Relaxed structures: Fm-3m KF(100) on F-43m BeSe(110)

4 cells of KF(100) on 3 of BeSe(110), with [001] along [001]; the film is strained by +3.6% and −2.3% in the plane and +0.1% along its normal. The learned potential PET-MAD placed the film on the substrate, for up to three pairs of terminations. DFT then relaxed up to 6 Å on each side of the interface, with the rest of the substrate held and the rest of the film rigid, and the same atoms of each slab alone.

The interface (30 Be, 28 F, 28 K and 30 Se atoms), relaxed in r2SCAN+rVV10:
116
Lattice="0 5.1555 0 -10.9365 0 0 0 0 50.4" pbc="T T F"
Se -10.934 1.208 7.398
Se -7.289 1.208 7.398
Se -3.643 1.208 7.398
Be -9.112 2.209 7.946
Be -5.466 2.209 7.946
Be -1.821 2.209 7.946
Be -10.934 0.011 9.277
Be -7.288 0.011 9.277
Be -3.643 0.011 9.277
Se -9.112 3.871 9.339
Se -5.467 3.871 9.339
Se -1.821 3.871 9.339
Se -7.29 1.28 11.146
Se -3.645 1.28 11.146
Se 0.001 1.28 11.146
Be -9.112 2.573 11.168
Be -5.467 2.573 11.168
Be -1.821 2.573 11.168
Be -7.291 0 12.967
Be -3.646 0 12.967
Be 0 0 12.967
Se -9.114 3.867 12.967
Se -5.468 3.867 12.967
Se -1.823 3.867 12.967
Se -7.291 1.289 14.79
Se -3.646 1.289 14.79
Se 0 1.289 14.79
Be -9.114 2.578 14.79
Be -5.468 2.578 14.79
Be -1.823 2.578 14.79
Be -7.291 0 16.613
Be -3.646 0 16.613
Be 0 0 16.613
Se -9.114 3.867 16.613
Se -5.468 3.867 16.613
Se -1.823 3.867 16.613
Se -7.291 1.289 18.435
Se -3.646 1.289 18.435
Se 0 1.289 18.435
Be -9.114 2.578 18.435
Be -5.468 2.578 18.435
Be -1.823 2.578 18.435
Be -3.645 5.15 20.237
Be 0.001 5.15 20.237
Be -7.29 5.151 20.244
Se -9.113 3.856 20.264
Se -5.468 3.856 20.264
Se -1.822 3.855 20.261
Se -7.29 1.295 22.082
Se -3.644 1.293 22.068
Se 0.001 1.293 22.069
Be -9.113 2.585 22.134
Be -5.466 2.586 22.135
Be -1.822 2.587 22.131
Be -7.289 4.825 23.516
Be -3.643 4.801 23.464
Be 0 4.802 23.467
Se -9.112 3.79 24.006
Se -5.466 3.79 24.008
Se -1.822 3.791 24.003
K -7.203 2.214 27.081
F -7.209 4.798 27.096
F -9.953 2.156 27.203
F -4.455 2.155 27.195
K -1.734 2.193 27.151
K -9.95 4.742 27.21
K -4.46 4.741 27.201
F -1.734 4.781 27.21
F -7.199 2.186 29.744
K -9.931 2.17 29.796
K -4.466 2.169 29.793
F -1.732 2.18 29.786
F -9.924 4.747 29.802
F -4.476 4.746 29.796
K -7.199 4.763 29.763
K -1.732 4.757 29.804
F -9.933 2.171 32.425
K -7.199 2.171 32.425
F -4.465 2.171 32.425
K -1.731 2.171 32.425
K -9.933 4.749 32.425
F -7.199 4.749 32.425
K -4.465 4.749 32.425
F -1.731 4.749 32.425
K -9.933 2.171 35.066
F -7.199 2.171 35.066
K -4.465 2.171 35.066
F -1.731 2.171 35.066
F -9.933 4.749 35.066
K -7.199 4.749 35.066
F -4.465 4.749 35.066
K -1.731 4.749 35.066
F -9.933 2.171 37.706
K -7.199 2.171 37.706
F -4.465 2.171 37.706
K -1.731 2.171 37.706
K -9.933 4.749 37.706
F -7.199 4.749 37.706
K -4.465 4.749 37.706
F -1.731 4.749 37.706
K -9.923 2.178 40.348
K -4.455 2.178 40.348
K -7.189 4.756 40.348
K -1.721 4.756 40.348
F -7.203 2.176 40.358
F -1.735 2.176 40.358
F -9.937 4.754 40.358
F -4.469 4.754 40.358
F -9.935 2.17 42.968
K -7.199 2.17 42.99
F -4.467 2.17 42.968
K -1.731 2.17 42.99
K -9.933 4.748 42.99
F -7.201 4.747 42.968
K -4.465 4.748 42.99
F -1.732 4.747 42.968

The strained slab of Fm-3m KF(100) alone (28 F and 28 K atoms), relaxed in r2SCAN+rVV10:
56
Lattice="0 5.1555 0 -10.9365 0 0 0 0 30.24" pbc="T T F"
F -9.931 2.151 7.214
K -7.196 2.151 7.195
F -4.462 2.151 7.214
K -1.728 2.151 7.195
K -9.93 4.729 7.195
F -7.196 4.729 7.214
K -4.462 4.729 7.195
F -1.728 4.729 7.214
K -9.93 2.151 9.841
F -7.197 2.151 9.833
K -4.462 2.151 9.841
F -1.728 2.151 9.833
F -9.931 4.729 9.833
K -7.196 4.729 9.841
F -4.463 4.729 9.833
K -1.727 4.729 9.841
F -9.93 2.151 12.48
K -7.195 2.151 12.48
F -4.461 2.151 12.48
K -1.727 2.151 12.48
K -9.93 4.729 12.48
F -7.195 4.729 12.48
K -4.461 4.729 12.48
F -1.727 4.729 12.48
K -9.93 2.151 15.12
F -7.195 2.151 15.12
K -4.461 2.151 15.12
F -1.727 2.151 15.12
F -9.93 4.729 15.12
K -7.195 4.729 15.12
F -4.461 4.729 15.12
K -1.727 4.729 15.12
F -9.93 2.151 17.761
K -7.195 2.151 17.761
F -4.461 2.151 17.761
K -1.727 2.151 17.761
K -9.93 4.729 17.761
F -7.195 4.729 17.761
K -4.461 4.729 17.761
F -1.727 4.729 17.761
K -9.919 2.158 20.403
F -7.199 2.156 20.413
K -4.451 2.158 20.403
F -1.731 2.156 20.413
F -9.934 4.734 20.413
K -7.185 4.736 20.403
F -4.465 4.734 20.413
K -1.717 4.736 20.403
F -9.931 2.15 23.023
F -4.463 2.15 23.023
K -7.196 2.15 23.045
K -1.727 2.15 23.045
K -9.93 4.728 23.045
F -7.197 4.727 23.023
K -4.461 4.728 23.045
F -1.729 4.727 23.023
